Relaxed structures: I4/mmm In(101) on Pnma CoB(110)

12 cells of In(101) on 5 of CoB(110), with [10-1] along [1-10]; the film is strained by +3.1% and −2.2% in the plane and −0.4% along its normal. The learned potential PET-MAD placed the film on the substrate, for up to three pairs of terminations. DFT then relaxed up to 6 Å on each side of the interface, with the rest of the substrate held and the rest of the film rigid, and the same atoms of each slab alone.

The interface (B80Co80In60), relaxed in r2SCAN+rVV10:
220
Lattice="0 5.9427 0 -19.3998 0 0 0 0 35.84" pbc="T T F"
B -18.007 0.105 6.777
B -14.127 0.105 6.777
B -10.247 0.105 6.777
B -6.367 0.105 6.777
B -2.487 0.105 6.777
Co -16.006 5.48 7.102
Co -12.126 5.48 7.102
Co -8.246 5.48 7.102
Co -4.366 5.48 7.102
Co -0.486 5.48 7.102
Co -18.878 1.758 7.526
Co -14.998 1.758 7.526
Co -11.118 1.758 7.526
Co -7.238 1.758 7.526
Co -3.358 1.758 7.526
B -16.947 1.217 7.622
B -13.067 1.217 7.622
B -9.187 1.217 7.622
B -5.308 1.217 7.622
B -1.428 1.217 7.622
B -18.915 3.754 7.831
B -15.035 3.754 7.831
B -11.155 3.754 7.831
B -7.275 3.754 7.831
B -3.395 3.754 7.831
Co -16.973 3.146 8.278
Co -13.093 3.146 8.278
Co -9.213 3.146 8.278
Co -5.333 3.146 8.278
Co -1.453 3.146 8.278
Co -17.959 5.446 8.691
Co -14.079 5.446 8.691
Co -10.199 5.446 8.691
Co -6.319 5.446 8.691
Co -2.439 5.446 8.691
B -16.017 4.819 8.978
B -12.137 4.819 8.978
B -8.257 4.819 8.978
B -4.377 4.819 8.978
B -0.497 4.819 8.978
B -17.922 1.551 9.217
B -14.042 1.551 9.217
B -10.162 1.551 9.217
B -6.282 1.551 9.217
B -2.402 1.551 9.217
Co -16.02 0.894 9.616
Co -12.14 0.894 9.616
Co -8.261 0.894 9.616
Co -4.381 0.894 9.616
Co -0.501 0.894 9.616
Co -18.918 3.268 9.936
Co -15.038 3.268 9.936
Co -11.158 3.268 9.936
Co -7.278 3.268 9.936
Co -3.398 3.268 9.936
B -16.977 2.632 10.303
B -13.097 2.632 10.303
B -9.217 2.632 10.303
B -5.337 2.632 10.303
B -1.457 2.632 10.303
B -18.931 5.27 10.504
B -15.051 5.27 10.504
B -11.171 5.27 10.504
B -7.291 5.27 10.504
B -3.411 5.27 10.504
Co -16.978 4.632 10.895
Co -13.098 4.632 10.895
Co -9.219 4.632 10.895
Co -5.338 4.632 10.895
Co -1.459 4.632 10.895
Co -17.946 1.05 11.243
Co -14.066 1.05 11.243
Co -10.186 1.05 11.243
Co -6.306 1.05 11.243
Co -2.426 1.05 11.243
B -16.007 0.391 11.627
B -12.127 0.391 11.627
B -8.247 0.391 11.627
B -4.367 0.391 11.627
B -0.487 0.391 11.627
B -17.947 3.077 11.796
B -14.067 3.077 11.796
B -10.187 3.077 11.796
B -6.307 3.077 11.796
B -2.427 3.077 11.796
Co -16.016 2.441 12.181
Co -12.135 2.442 12.179
Co -8.254 2.44 12.18
Co -4.376 2.442 12.184
Co -0.498 2.445 12.181
Co -18.912 4.776 12.566
Co -15.034 4.773 12.565
Co -11.152 4.776 12.56
Co -7.272 4.779 12.565
Co -3.396 4.775 12.563
B -16.983 4.141 12.939
B -13.102 4.141 12.933
B -9.222 4.139 12.935
B -5.349 4.143 12.938
B -1.465 4.144 12.938
B -18.913 0.881 13.096
B -15.036 0.873 13.103
B -11.152 0.875 13.102
B -7.272 0.875 13.112
B -3.393 0.877 13.111
Co -16.967 0.239 13.484
Co -13.09 0.248 13.481
Co -9.208 0.245 13.48
Co -5.327 0.246 13.495
Co -1.453 0.249 13.484
Co -17.958 2.58 13.86
Co -14.08 2.578 13.862
Co -10.195 2.575 13.859
Co -6.324 2.582 13.863
Co -2.443 2.586 13.875
B -16 1.927 14.237
B -12.117 1.934 14.231
B -8.241 1.933 14.24
B -4.366 1.929 14.243
B -0.484 1.94 14.232
B -17.948 4.617 14.441
B -14.071 4.618 14.417
B -10.192 4.619 14.42
B -6.321 4.632 14.433
B -2.443 4.633 14.417
Co -16.024 3.984 14.799
Co -12.127 3.987 14.773
Co -8.261 3.989 14.789
Co -4.396 3.995 14.792
Co -0.492 4.003 14.794
Co -18.909 0.364 15.132
Co -15.032 0.359 15.171
Co -11.149 0.365 15.161
Co -7.282 0.368 15.181
Co -3.396 0.361 15.187
B -13.122 5.7 15.52
B -9.247 5.711 15.516
B -17.001 5.701 15.556
B -5.348 5.705 15.571
B -1.457 5.683 15.556
B -18.893 2.391 15.738
B -15.013 2.333 15.753
B -11.145 2.338 15.759
B -7.275 2.339 15.776
B -3.396 2.326 15.769
Co -16.954 1.749 16.067
Co -13.066 1.72 16.059
Co -9.202 1.749 16.073
Co -1.418 1.737 16.071
Co -5.324 1.767 16.061
Co -14.03 4.027 16.416
Co -2.424 4.009 16.389
Co -17.922 4.064 16.502
Co -10.183 4.056 16.454
Co -6.319 4.057 16.453
B -16.004 3.421 16.734
B -12.134 3.426 16.711
B -8.272 3.428 16.724
B -4.395 3.448 16.712
B -0.533 3.448 16.719
In -18.943 0.658 17.701
In -15.55 5.604 17.78
In -11.981 5.694 17.763
In -2.611 0.128 17.914
In -8.535 5.689 17.872
In -5.561 5.923 18.108
In -13.582 2.455 18.533
In -9.913 2.482 18.533
In -16.676 2.184 18.722
In -6.067 2.802 18.659
In -2.595 2.949 18.706
In -19.041 4.024 18.977
In -11.986 5.758 20.804
In -15.19 5.886 20.938
In -18.49 0.285 21.039
In -8.804 5.689 20.953
In -2.448 5.892 21.077
In -7.566 2.737 21.23
In -5.64 5.829 21.178
In -10.725 2.796 21.303
In -4.271 2.855 21.257
In -13.845 2.907 21.357
In -1.01 2.872 21.368
In -16.98 3.208 21.378
In -18.743 1.751 23.878
In -15.509 1.751 23.878
In -12.276 1.751 23.878
In -9.043 1.751 23.878
In -5.809 1.751 23.878
In -2.576 1.751 23.878
In -17.126 4.723 23.878
In -13.893 4.723 23.878
In -10.659 4.723 23.878
In -7.426 4.723 23.878
In -4.193 4.723 23.878
In -0.96 4.723 23.878
In -17.126 0.716 26.489
In -13.893 0.716 26.489
In -10.659 0.716 26.489
In -7.426 0.716 26.489
In -4.193 0.716 26.489
In -0.96 0.716 26.489
In -18.743 3.688 26.489
In -15.509 3.688 26.489
In -12.276 3.688 26.489
In -9.043 3.688 26.489
In -5.809 3.688 26.489
In -2.576 3.688 26.489
In -17.126 2.63 29.175
In -13.893 2.63 29.175
In -10.659 2.63 29.175
In -7.426 2.63 29.175
In -4.193 2.63 29.175
In -0.959 2.63 29.175
In -18.742 5.601 29.175
In -15.509 5.601 29.175
In -12.276 5.601 29.175
In -9.043 5.601 29.175
In -5.809 5.601 29.175
In -2.576 5.601 29.175

The strained slab of I4/mmm In(101) alone (In60), relaxed in r2SCAN+rVV10:
60
Lattice="0 5.9427 0 -19.3998 0 0 0 0 24" pbc="T T F"
In -17.125 0.992 6.707
In -13.892 0.992 6.706
In -10.656 0.998 6.701
In -7.422 0.999 6.707
In -4.188 0.987 6.71
In -0.956 1.006 6.709
In -18.736 3.972 6.711
In -15.502 3.965 6.705
In -12.269 3.963 6.703
In -9.036 3.974 6.703
In -5.805 3.962 6.708
In -2.571 3.968 6.71
In -17.117 2.789 9.397
In -13.885 2.796 9.396
In -10.656 2.788 9.396
In -7.426 2.791 9.399
In -4.192 2.791 9.397
In -0.955 2.791 9.403
In -18.734 5.761 9.401
In -15.499 5.764 9.399
In -12.268 5.764 9.394
In -9.04 5.761 9.398
In -5.807 5.761 9.398
In -2.57 5.763 9.4
In -18.736 1.672 12.002
In -15.502 1.672 12.002
In -12.269 1.672 12.002
In -9.036 1.672 12.002
In -5.803 1.672 12.002
In -2.569 1.672 12.002
In -17.119 4.644 12.002
In -13.886 4.644 12.002
In -10.652 4.644 12.002
In -7.419 4.644 12.002
In -4.186 4.644 12.002
In -0.953 4.644 12.002
In -17.119 0.637 14.613
In -13.886 0.637 14.613
In -10.652 0.637 14.613
In -7.419 0.637 14.613
In -4.186 0.637 14.613
In -0.953 0.637 14.613
In -18.736 3.608 14.613
In -15.502 3.608 14.613
In -12.269 3.608 14.613
In -9.036 3.608 14.613
In -5.803 3.608 14.613
In -2.569 3.608 14.613
In -17.119 2.55 17.299
In -13.886 2.55 17.299
In -10.652 2.55 17.299
In -7.419 2.55 17.299
In -4.186 2.55 17.299
In -0.952 2.55 17.299
In -18.735 5.522 17.299
In -15.502 5.522 17.299
In -12.269 5.522 17.299
In -9.036 5.522 17.299
In -5.802 5.522 17.299
In -2.569 5.522 17.299

The interface (B80Co80In60), relaxed in r2SCAN+rVV10:
220
Lattice="0 5.9427 0 -19.3998 0 0 0 0 35.84" pbc="T T F"
Co -17.922 4.021 6.847
Co -14.042 4.021 6.847
Co -10.162 4.021 6.847
Co -6.282 4.021 6.847
Co -2.402 4.021 6.847
B -15.975 3.427 7.014
B -12.095 3.427 7.014
B -8.215 3.427 7.014
B -4.335 3.427 7.014
B -0.455 3.427 7.014
B -17.978 0.005 7.195
B -14.099 0.005 7.195
B -10.219 0.005 7.195
B -6.339 0.005 7.195
B -2.459 0.005 7.195
Co -16.007 5.376 7.614
Co -12.127 5.376 7.614
Co -8.247 5.376 7.614
Co -4.367 5.376 7.614
Co -0.487 5.376 7.614
Co -18.903 1.722 7.887
Co -15.023 1.722 7.887
Co -11.143 1.722 7.887
Co -7.263 1.722 7.887
Co -3.383 1.722 7.887
B -16.979 1.132 8.116
B -13.099 1.132 8.116
B -9.219 1.132 8.116
B -5.339 1.132 8.116
B -1.459 1.132 8.116
B -18.898 3.726 8.488
B -15.018 3.726 8.488
B -11.138 3.726 8.488
B -7.258 3.726 8.488
B -3.378 3.726 8.488
Co -16.945 3.071 8.838
Co -13.066 3.071 8.838
Co -9.185 3.071 8.838
Co -5.306 3.071 8.838
Co -1.426 3.071 8.838
Co -17.942 5.479 9.241
Co -14.062 5.479 9.241
Co -10.182 5.479 9.241
Co -6.302 5.479 9.241
Co -2.422 5.479 9.241
B -15.993 4.836 9.578
B -12.113 4.836 9.578
B -8.233 4.836 9.578
B -4.353 4.836 9.578
B -0.473 4.836 9.578
B -17.948 1.536 9.723
B -14.068 1.536 9.723
B -10.188 1.536 9.723
B -6.308 1.536 9.723
B -2.428 1.536 9.723
Co -16.013 0.907 10.125
Co -12.133 0.907 10.125
Co -8.253 0.907 10.125
Co -4.373 0.907 10.125
Co -0.493 0.907 10.125
Co -18.916 3.249 10.501
Co -15.036 3.249 10.501
Co -11.156 3.249 10.501
Co -7.276 3.249 10.501
Co -3.396 3.249 10.501
B -16.987 2.594 10.878
B -13.107 2.594 10.878
B -9.227 2.594 10.878
B -5.348 2.594 10.878
B -1.468 2.594 10.878
B -18.919 5.282 11.059
B -15.039 5.282 11.059
B -11.159 5.282 11.059
B -7.279 5.282 11.059
B -3.399 5.282 11.059
Co -16.965 4.636 11.421
Co -13.086 4.636 11.421
Co -9.206 4.636 11.421
Co -5.326 4.636 11.421
Co -1.446 4.636 11.421
Co -17.954 1.025 11.802
Co -14.074 1.025 11.802
Co -10.194 1.025 11.802
Co -6.314 1.025 11.802
Co -2.434 1.025 11.802
B -16.009 0.398 12.166
B -12.128 0.398 12.171
B -8.247 0.401 12.171
B -4.369 0.401 12.172
B -0.49 0.398 12.167
B -17.952 3.087 12.348
B -14.072 3.088 12.349
B -6.313 3.093 12.349
B -2.433 3.089 12.35
B -10.195 3.09 12.352
Co -12.144 2.45 12.734
Co -16.022 2.45 12.729
Co -8.266 2.453 12.735
Co -4.38 2.454 12.733
Co -0.5 2.451 12.728
Co -18.907 4.777 13.12
Co -15.03 4.775 13.124
Co -11.152 4.778 13.133
Co -7.266 4.788 13.131
Co -3.386 4.783 13.123
B -16.967 4.139 13.502
B -13.086 4.146 13.505
B -9.208 4.149 13.507
B -1.451 4.145 13.502
B -5.334 4.157 13.506
B -18.909 0.881 13.627
B -15.037 0.883 13.631
B -11.159 0.886 13.647
B -3.39 0.884 13.642
B -7.275 0.885 13.651
Co -16.963 0.23 14.005
Co -13.088 0.246 14.014
Co -5.319 0.25 14.021
Co -1.439 0.237 14.009
Co -9.21 0.258 14.014
Co -17.957 2.605 14.419
Co -14.089 2.616 14.419
Co -10.216 2.619 14.427
Co -6.322 2.617 14.408
Co -2.434 2.606 14.419
B -16.021 1.957 14.764
B -12.148 1.966 14.775
B -8.28 1.973 14.775
B -4.368 1.97 14.774
B -0.483 1.96 14.757
B -17.933 4.591 15.016
B -14.059 4.608 15.002
B -10.173 4.633 15.012
B -2.415 4.595 15.034
B -6.293 4.611 15.062
Co -8.254 4.005 15.404
Co -4.361 3.989 15.39
Co -0.479 3.968 15.411
Co -16.004 3.96 15.452
Co -12.131 3.975 15.477
Co -18.902 0.318 15.628
Co -15.047 0.32 15.643
Co -11.154 0.342 15.694
Co -3.385 0.34 15.661
Co -7.274 0.365 15.679
B -16.962 5.677 16.04
B -13.09 5.709 16.027
B -9.182 5.75 16.032
B -1.419 5.673 16.036
B -5.3 5.71 16.052
B -18.9 2.318 16.237
B -15.059 2.302 16.238
B -11.188 2.296 16.246
B -7.256 2.323 16.171
B -3.352 2.312 16.234
Co -16.994 1.679 16.527
Co -13.152 1.696 16.525
Co -1.435 1.687 16.501
Co -5.35 1.761 16.523
Co -9.242 1.802 16.578
In -10.417 4.02 17.722
In -13.787 3.903 17.79
In -17.243 3.817 17.948
In -1.157 3.74 18.036
In -4.318 3.655 18.089
In -18.838 0.688 18.25
In -15.186 0.744 18.272
In -7.399 3.282 18.283
In -2.73 0.501 18.369
In -11.616 0.921 18.411
In -8.593 0.308 18.575
In -5.714 0.295 18.605
In -10.818 4.048 20.916
In -14.002 4.219 20.866
In -17.158 4.2 20.99
In -18.758 1.161 21.137
In -15.617 1.3 21.117
In -4.222 3.863 21.149
In -0.961 4.023 21.088
In -12.465 1.165 21.237
In -7.554 3.862 21.227
In -2.576 0.994 21.265
In -9.22 1.025 21.356
In -5.873 0.958 21.407
In -18.742 2.844 23.843
In -15.509 2.844 23.843
In -12.275 2.844 23.843
In -9.042 2.844 23.843
In -5.809 2.844 23.843
In -2.576 2.844 23.843
In -17.125 5.815 23.843
In -13.892 5.815 23.843
In -10.659 5.815 23.843
In -7.426 5.815 23.843
In -4.192 5.815 23.843
In -0.959 5.815 23.843
In -17.125 1.808 26.454
In -13.892 1.808 26.454
In -10.659 1.808 26.454
In -7.426 1.808 26.454
In -4.192 1.808 26.454
In -0.959 1.808 26.454
In -18.742 4.78 26.454
In -15.509 4.78 26.454
In -12.275 4.78 26.454
In -9.042 4.78 26.454
In -5.809 4.78 26.454
In -2.576 4.78 26.454
In -18.742 0.75 29.14
In -15.509 0.75 29.14
In -12.275 0.75 29.14
In -9.042 0.75 29.14
In -5.809 0.75 29.14
In -2.575 0.75 29.14
In -17.125 3.722 29.14
In -13.892 3.722 29.14
In -10.659 3.722 29.14
In -7.425 3.722 29.14
In -4.192 3.722 29.14
In -0.959 3.722 29.14
